Relaxed structures: Fm-3m Pt(111) on P-3m1 HfS2(0001)

7 cells of Pt(111) on 4 of HfS2(0001), with [3-1-2] along [11-20]; the film is strained by −1.4% and −1.4% in the plane and +2.1% along its normal. The learned potential PET-MAD placed the film on the substrate, for up to three pairs of terminations. DFT then relaxed up to 6 Å on each side of the interface, with the rest of the substrate held and the rest of the film rigid, and the same atoms of each slab alone.

The interface (Hf16Pt42S32), relaxed in r2SCAN+rVV10:
90
Lattice="7.2596 0 0 -3.6298 6.287 0 0 0 48" pbc="T T F"
S 1.813 1.04 6.812
S 5.443 1.04 6.812
S -0.002 4.183 6.812
S 3.628 4.183 6.812
Hf 1.81 3.13 8.248
Hf 5.439 3.13 8.248
Hf -0.005 6.273 8.248
Hf 3.624 6.273 8.248
S -0.003 2.088 9.683
S 3.626 2.088 9.683
S -1.818 5.232 9.683
S 1.812 5.232 9.683
S 1.815 1.048 12.694
S 5.445 1.048 12.694
S 0 4.191 12.694
S 3.63 4.191 12.694
Hf 0 0 14.13
Hf 3.63 0 14.13
Hf -1.815 3.143 14.13
Hf 1.815 3.143 14.13
S 0 2.096 15.565
S 3.63 2.096 15.565
S -1.815 5.239 15.565
S 1.815 5.239 15.565
S 1.815 1.048 18.579
S 5.445 1.048 18.579
S 0 4.191 18.579
S 3.63 4.191 18.579
Hf 0 0 20.015
Hf 3.63 0 20.015
Hf -1.815 3.143 20.015
Hf 1.815 3.143 20.015
S 0 2.096 21.451
S 3.63 2.096 21.451
S -1.815 5.239 21.451
S 1.815 5.239 21.451
S 3.623 4.249 24.347
S 5.405 1.007 24.406
S 0.038 4.259 24.38
S 1.863 1.01 24.453
Hf -1.798 3.155 25.672
Hf -0.019 0.042 25.833
Hf 1.829 3.146 25.754
Hf 0.02 6.265 25.988
S -0.022 2.213 27.253
S 3.721 2.156 27.257
S 1.886 5.148 27.311
S -1.9 5.197 27.271
Pt 4.252 2.316 29.54
Pt -0.356 3.137 29.563
Pt 2.199 4.169 29.568
Pt -2.38 5.014 29.555
Pt 0.156 5.929 29.71
Pt 6.398 0.512 29.765
Pt 1.71 1.414 29.779
Pt -1.882 3.51 31.868
Pt 4.825 0.843 32.006
Pt 2.779 2.66 31.954
Pt 0.704 4.41 31.971
Pt 3.315 5.317 31.976
Pt -1.378 6.202 32.029
Pt 0.176 1.732 32.053
Pt 3.816 3.826 34.243
Pt 0.694 0.226 34.312
Pt 3.285 1.138 34.29
Pt 5.872 2.036 34.279
Pt 1.221 2.933 34.289
Pt -0.863 4.712 34.271
Pt 1.731 5.619 34.29
Pt 6.393 0.526 36.575
Pt 1.726 1.424 36.575
Pt 4.319 2.322 36.575
Pt -0.348 3.221 36.575
Pt 2.245 4.119 36.575
Pt -2.422 5.017 36.575
Pt 0.171 5.915 36.575
Pt 4.839 0.824 38.873
Pt 0.172 1.722 38.873
Pt 2.765 2.62 38.873
Pt -1.902 3.518 38.873
Pt 0.691 4.416 38.873
Pt 3.284 5.314 38.873
Pt -1.383 6.213 38.873
Pt 0.688 0.224 41.212
Pt 3.281 1.122 41.212
Pt 5.873 2.02 41.212
Pt 1.206 2.918 41.212
Pt 3.799 3.816 41.212
Pt -0.868 4.715 41.212
Pt 1.725 5.613 41.212

The strained slab of Fm-3m Pt(111) alone (Pt42), relaxed in r2SCAN+rVV10:
42
Lattice="7.2596 0 0 -3.6298 6.287 0 0 0 25.6" pbc="T T F"
Pt 6.376 0.527 7.041
Pt 1.709 1.426 7.041
Pt 4.302 2.324 7.041
Pt -0.365 3.222 7.041
Pt 2.228 4.12 7.041
Pt -2.439 5.018 7.041
Pt 0.154 5.916 7.041
Pt 4.854 0.829 9.365
Pt 0.188 1.728 9.365
Pt 2.781 2.626 9.365
Pt -1.886 3.524 9.364
Pt 0.707 4.422 9.364
Pt 3.299 5.32 9.364
Pt -1.368 6.218 9.365
Pt 0.725 0.231 11.66
Pt 3.318 1.129 11.66
Pt 5.91 2.027 11.66
Pt 1.243 2.926 11.66
Pt 3.836 3.824 11.66
Pt -0.831 4.722 11.66
Pt 1.762 5.62 11.66
Pt 6.442 0.53 13.947
Pt 1.775 1.429 13.947
Pt 4.368 2.327 13.947
Pt -0.299 3.225 13.947
Pt 2.294 4.123 13.947
Pt -2.373 5.021 13.947
Pt 0.22 5.919 13.947
Pt 4.888 0.828 16.246
Pt 0.221 1.726 16.246
Pt 2.814 2.624 16.246
Pt -1.853 3.523 16.246
Pt 0.74 4.421 16.246
Pt 3.333 5.319 16.246
Pt -1.334 6.217 16.246
Pt 0.737 0.228 18.584
Pt 3.329 1.127 18.584
Pt 5.922 2.025 18.584
Pt 1.255 2.923 18.584
Pt 3.848 3.821 18.584
Pt -0.819 4.719 18.584
Pt 1.774 5.617 18.584
